Relaxed structures: Pna21 MgSiN2(100) on P63mc ZnO(10-10)

1 cell of MgSiN2(100) on 2 of ZnO(10-10), with [001] along [0001]; the film is strained by +4.6% and +0.3% in the plane and −0.8% along its normal. The learned potential PET-MAD placed the film on the substrate, for up to three pairs of terminations. DFT then relaxed up to 6 Å on each side of the interface, with the rest of the substrate held and the rest of the film rigid, and the same atoms of each slab alone.

The interface (14 Mg, 28 N, 32 O, 14 Si and 32 Zn atoms), relaxed in r2SCAN+rVV10:
120
Lattice="0 5.2019 0 -6.4641 0 0 0 0 53.76" pbc="T T F"
O -4.851 3.217 7.454
O -1.619 3.217 7.454
Zn -4.855 5.027 7.777
Zn -1.623 5.027 7.777
Zn -3.235 2.608 8.256
Zn -0.003 2.608 8.256
O -3.239 0.644 8.382
O -0.007 0.644 8.382
O -3.233 3.235 10.212
O -0.001 3.235 10.212
Zn -3.233 5.194 10.285
Zn -0.002 5.194 10.285
Zn -4.849 2.624 11.129
Zn -1.617 2.624 11.129
O -4.849 0.644 11.161
O -1.617 0.644 11.161
Zn -4.848 0.002 13.015
Zn -1.616 0.002 13.015
O -4.848 3.228 13.015
O -1.616 3.228 13.015
O -3.232 0.627 13.948
O 0 0.627 13.948
Zn -3.232 2.603 13.948
Zn 0 2.603 13.948
Zn -3.232 0.002 15.814
Zn 0 0.002 15.814
O -3.232 3.228 15.814
O 0 3.228 15.814
O -4.848 0.627 16.747
O -1.616 0.627 16.747
Zn -4.848 2.603 16.747
Zn -1.616 2.603 16.747
Zn -4.848 0.002 18.613
Zn -1.616 0.002 18.613
O -4.848 3.228 18.613
O -1.616 3.228 18.613
O -3.232 0.627 19.546
O 0 0.627 19.546
Zn -3.232 2.603 19.546
Zn 0 2.603 19.546
Zn -3.232 0.002 21.412
Zn 0 0.002 21.412
O -3.232 3.228 21.412
O 0 3.228 21.412
O -4.848 0.627 22.345
O -1.616 0.627 22.345
Zn -4.848 2.603 22.345
Zn -1.616 2.603 22.345
Zn -4.845 0.006 24.219
O -4.86 3.23 24.211
O -1.607 3.226 24.192
Zn -1.616 5.191 24.194
O -0.018 0.623 25.145
Zn -3.226 2.597 25.105
Zn -0.01 2.599 25.149
O -3.21 0.623 25.152
O -3.189 3.241 26.935
Zn -3.23 0.003 27.011
O -0.055 3.221 27.008
Zn -6.459 5.191 26.991
O -4.855 0.664 27.82
Zn -4.828 2.656 27.929
Zn -1.654 2.735 28.038
O -1.562 0.613 28.17
Mg -4.869 0.128 29.711
Si -1.695 0.139 29.82
N -4.733 3.255 29.757
N -1.86 3.572 29.859
N -3.072 0.983 30.426
Si -3.307 2.751 30.542
Mg -0.032 2.78 30.615
N -0.253 0.613 30.682
N -3.413 3.223 32.239
Mg -3.258 0.191 32.345
Si -0.03 0.156 32.386
N -6.291 3.602 32.531
N -5.085 1.003 32.995
Si -4.865 2.766 33.127
Mg -1.637 2.79 33.227
N -1.442 0.632 33.324
N -4.674 3.23 34.812
Mg -4.884 0.205 34.929
Si -1.643 0.163 35.006
N -1.846 3.603 35.128
N -3.059 0.999 35.619
Si -3.256 2.762 35.742
Mg -0.015 2.802 35.814
N -0.22 0.634 35.933
N -3.453 3.235 37.422
Mg -3.246 0.199 37.541
Si -0.024 0.162 37.614
N -6.291 3.599 37.736
N -5.076 1.001 38.227
Si -4.875 2.763 38.349
Mg -1.652 2.806 38.427
N -1.441 0.629 38.544
N -4.674 3.23 40.031
Mg -4.884 0.205 40.148
Si -1.643 0.163 40.226
N -1.846 3.603 40.347
N -3.059 0.999 40.838
Si -3.256 2.762 40.961
Mg -0.015 2.802 41.033
N -0.22 0.634 41.152
N -3.463 3.232 42.655
Mg -3.264 0.205 42.778
Si -0.036 0.177 42.836
N -6.284 3.609 42.942
N -5.085 1.009 43.442
Si -4.904 2.751 43.546
Mg -1.606 2.793 43.562
N -1.47 0.611 43.723
N -4.711 3.263 45.276
Mg -4.918 0.21 45.467
Si -1.564 0.225 45.483
N -1.833 3.62 45.577
Si -3.2 2.665 45.778
N -3.07 1.028 45.929
Mg -0.074 2.683 46.248
N -0.191 0.682 46.312

The strained slab of Pna21 MgSiN2(100) alone (14 Mg, 28 N and 14 Si atoms), relaxed in r2SCAN+rVV10:
56
Lattice="0 5.2019 0 -6.4641 0 0 0 0 30.24" pbc="T T F"
N -4.709 3.286 6.796
Mg -4.833 0.084 6.851
N -1.829 3.624 7.175
Si -1.701 0.058 7.326
N -3.069 1.013 7.519
Mg -6.448 2.807 7.633
Si -3.333 2.817 7.619
N -0.193 0.66 7.832
N -3.427 3.196 9.377
Mg -3.295 0.171 9.533
Si -6.461 0.139 9.557
N -6.276 3.596 9.658
N -5.077 0.993 10.158
Si -4.862 2.762 10.262
Mg -1.632 2.795 10.324
N -1.439 0.616 10.447
N -4.672 3.217 11.949
Mg -4.881 0.192 12.067
Si -1.641 0.15 12.144
N -1.844 3.59 12.265
N -3.057 0.987 12.756
Si -3.254 2.75 12.879
Mg -0.013 2.789 12.951
N -0.218 0.621 13.07
N -3.451 3.223 14.56
Mg -3.243 0.187 14.679
Si -0.022 0.149 14.751
N -6.289 3.586 14.873
N -5.074 0.988 15.364
Si -4.872 2.75 15.487
Mg -1.65 2.794 15.564
N -1.439 0.617 15.681
N -4.672 3.217 17.168
Mg -4.881 0.192 17.286
Si -1.641 0.15 17.363
N -1.844 3.59 17.485
N -3.057 0.987 17.976
Si -3.254 2.75 18.098
Mg -0.013 2.789 18.17
N -0.218 0.621 18.289
N -3.46 3.219 19.793
Mg -3.262 0.193 19.915
Si -0.034 0.164 19.974
N -6.282 3.597 20.079
N -5.083 0.996 20.579
Si -4.901 2.738 20.683
Mg -1.604 2.78 20.699
N -1.468 0.598 20.86
N -4.708 3.25 22.413
Mg -4.915 0.198 22.604
Si -1.562 0.212 22.62
N -1.831 3.607 22.714
Si -3.198 2.652 22.915
N -3.067 1.016 23.066
N -0.189 0.67 23.449
Mg -0.072 2.671 23.385
